Relaxed surfaces of Nd2Ni2Rh (Cmce)

Miller indices refer to the conventional cell with roughly a = 5.1 Å, b = 9.6 Å, c = 8.0 Å. A slab's termination, or an adsorbate's site, needn't be the most stable one. Unless it was free, the lattice is the bulk crystal's, which may come from another functional.

A (001) slab (16 Nd, 16 Ni and 8 Rh atoms), relaxed in r2SCAN:
40
Lattice="4.9556 0 0 0 9.6509 0 0 0 31.4673" pbc="T T F"
Ni 1.258 3.716 8.138
Ni 3.697 3.716 8.138
Nd 0 1.335 8.778
Nd 2.478 6.34 8.782
Rh 0 5.08 9.751
Rh 2.478 9.408 9.819
Nd 2.478 3.317 10.55
Nd 0 8.14 10.574
Ni 1.235 0.988 11.657
Ni 3.72 0.988 11.657
Ni 1.261 5.801 11.762
Ni 3.694 5.801 11.762
Nd 2.478 8.209 12.937
Nd 0 3.383 13.005
Rh 0 0.081 13.692
Rh 2.478 4.831 13.778
Nd 2.478 1.529 14.503
Nd 0 6.363 14.485
Ni 1.233 8.748 15.688
Ni 3.723 8.748 15.688
Ni 1.233 3.922 15.779
Ni 3.723 3.922 15.779
Nd 0 1.538 16.982
Nd 2.478 6.354 16.964
Rh 2.478 0.005 17.69
Rh 0 4.907 17.776
Nd 2.478 3.384 18.53
Nd 0 8.209 18.462
Ni 1.261 0.976 19.706
Ni 3.694 0.976 19.706
Ni 1.235 5.813 19.81
Ni 3.72 5.813 19.81
Nd 0 3.314 20.894
Nd 2.478 8.142 20.917
Rh 2.478 4.583 21.648
Rh 0 0.254 21.717
Nd 2.478 1.515 22.686
Nd 0 6.16 22.689
Ni 1.258 8.542 23.329
Ni 3.697 8.542 23.329

A (001) slab with H added as an adsorbate (1 H, 32 Nd, 32 Ni and 16 Rh atoms), relaxed in r2SCAN with the first 44 atoms held:
81
Lattice="-9.9112 0 0 -4.9556 -9.6509 0 0 0 31.4673" pbc="T T F"
Ni -11.17 -5.935 6.888
Ni -8.653 -5.935 6.888
Ni -6.214 -5.935 6.888
Ni -3.697 -5.935 6.888
Nd -9.911 -8.316 7.528
Nd -4.956 -8.316 7.528
Nd -7.433 -3.311 7.532
Nd -2.478 -3.311 7.532
Rh -9.911 -4.571 8.501
Rh -4.956 -4.571 8.501
Rh -7.433 -0.243 8.569
Rh -2.478 -0.243 8.569
Nd -12.389 -6.334 9.3
Nd -7.433 -6.334 9.3
Nd -9.911 -1.511 9.324
Nd -4.956 -1.511 9.324
Ni -13.632 -8.663 10.407
Ni -11.146 -8.663 10.407
Ni -8.676 -8.663 10.407
Ni -6.191 -8.663 10.407
Ni -11.173 -3.85 10.512
Ni -8.65 -3.85 10.512
Ni -6.217 -3.85 10.512
Ni -3.694 -3.85 10.512
Nd -7.433 -1.442 11.687
Nd -2.478 -1.442 11.687
Nd -9.911 -6.267 11.755
Nd -4.956 -6.267 11.755
Rh -9.911 -9.57 12.442
Rh -4.956 -9.57 12.442
Rh -7.433 -4.82 12.528
Rh -2.478 -4.82 12.528
Nd -9.911 -3.287 13.235
Nd -4.956 -3.287 13.235
Nd -12.389 -8.122 13.253
Nd -7.433 -8.122 13.253
Ni -8.678 -0.903 14.438
Ni -6.188 -0.903 14.438
Ni -3.723 -0.903 14.438
Ni -1.233 -0.903 14.438
Ni -11.144 -5.729 14.529
Ni -8.678 -5.729 14.529
Ni -6.188 -5.729 14.529
Ni -3.723 -5.729 14.529
Nd -9.915 -8.122 15.729
Nd -4.956 -8.11 15.734
Nd -7.428 -3.297 15.716
Nd -2.477 -3.3 15.712
Rh -7.434 0.001 16.444
Rh -2.479 -0.003 16.444
Rh -4.95 -4.762 16.539
Rh -9.916 -4.739 16.525
Nd -4.95 -1.451 17.21
Nd -9.908 -1.44 17.197
Nd -12.383 -6.268 17.271
Nd -7.445 -6.271 17.264
Ni -13.606 -8.661 18.457
Ni -11.176 -8.668 18.458
Ni -8.653 -8.676 18.453
Ni -6.225 -8.677 18.453
Ni -11.12 -3.88 18.602
Ni -3.705 -3.857 18.577
Ni -8.665 -3.84 18.551
Ni -6.176 -3.841 18.57
Nd -9.916 -6.319 19.638
Nd -4.96 -6.318 19.639
Nd -7.44 -1.504 19.652
Nd -2.476 -1.534 19.675
Rh -7.439 -5.057 20.403
Rh -9.913 -9.389 20.462
Rh -4.959 -9.387 20.461
Rh -12.412 -4.989 20.509
Nd -12.405 -8.141 21.408
Nd -7.443 -8.133 21.412
Nd -9.899 -3.474 21.452
Nd -5.007 -3.473 21.458
H -3.355 -5.728 21.78
Ni -8.657 -1.094 22.08
Ni -6.222 -1.078 22.087
Ni -3.709 -1.1 22.076
Ni -1.259 -1.087 22.08

A (001) slab with H added as an adsorbate (1 H, 32 Nd, 32 Ni and 16 Rh atoms), relaxed in r2SCAN with the first 44 atoms held:
81
Lattice="-9.9112 0 0 -4.9556 -9.6509 0 0 0 31.4673" pbc="T T F"
Ni -11.17 -5.935 6.888
Ni -8.653 -5.935 6.888
Ni -6.214 -5.935 6.888
Ni -3.697 -5.935 6.888
Nd -9.911 -8.316 7.528
Nd -4.956 -8.316 7.528
Nd -7.433 -3.311 7.532
Nd -2.478 -3.311 7.532
Rh -9.911 -4.571 8.501
Rh -4.956 -4.571 8.501
Rh -7.433 -0.243 8.569
Rh -2.478 -0.243 8.569
Nd -12.389 -6.334 9.3
Nd -7.433 -6.334 9.3
Nd -9.911 -1.511 9.324
Nd -4.956 -1.511 9.324
Ni -13.632 -8.663 10.407
Ni -11.146 -8.663 10.407
Ni -8.676 -8.663 10.407
Ni -6.191 -8.663 10.407
Ni -11.173 -3.85 10.512
Ni -8.65 -3.85 10.512
Ni -6.217 -3.85 10.512
Ni -3.694 -3.85 10.512
Nd -7.433 -1.442 11.687
Nd -2.478 -1.442 11.687
Nd -9.911 -6.267 11.755
Nd -4.956 -6.267 11.755
Rh -9.911 -9.57 12.442
Rh -4.956 -9.57 12.442
Rh -7.433 -4.82 12.528
Rh -2.478 -4.82 12.528
Nd -9.911 -3.287 13.235
Nd -4.956 -3.287 13.235
Nd -12.389 -8.122 13.253
Nd -7.433 -8.122 13.253
Ni -8.678 -0.903 14.438
Ni -6.188 -0.903 14.438
Ni -3.723 -0.903 14.438
Ni -1.233 -0.903 14.438
Ni -11.144 -5.729 14.529
Ni -8.678 -5.729 14.529
Ni -6.188 -5.729 14.529
Ni -3.723 -5.729 14.529
Nd -9.914 -8.117 15.73
Nd -4.953 -8.117 15.73
Nd -7.433 -3.295 15.71
Nd -2.478 -3.301 15.718
Rh -12.389 -9.645 16.443
Rh -2.478 -0.015 16.442
Rh -9.911 -4.748 16.526
Rh -4.956 -4.748 16.526
Nd -9.906 -1.45 17.213
Nd -4.961 -1.45 17.213
Nd -12.389 -6.276 17.282
Nd -7.433 -6.265 17.27
Ni -8.65 -8.668 18.438
Ni -6.217 -8.668 18.438
Ni -13.609 -8.683 18.453
Ni -11.169 -8.683 18.453
Ni -11.146 -3.853 18.568
Ni -3.721 -3.853 18.568
Ni -8.675 -3.837 18.562
Ni -6.191 -3.837 18.562
Nd -9.9 -6.336 19.629
Nd -4.967 -6.336 19.629
Nd -7.433 -1.523 19.682
Nd -2.478 -1.527 19.66
Rh -12.389 -5.093 20.397
Rh -7.433 -5.078 20.395
Rh -9.901 -9.422 20.455
Rh -4.966 -9.422 20.455
Nd -12.389 -8.153 21.396
Nd -7.433 -8.156 21.427
Nd -9.927 -3.518 21.454
Nd -4.939 -3.518 21.454
Ni -8.672 -1.149 22.089
Ni -6.195 -1.149 22.089
Ni -3.693 -1.131 22.064
Ni -1.263 -1.131 22.064
H -7.433 -1.75 22.942
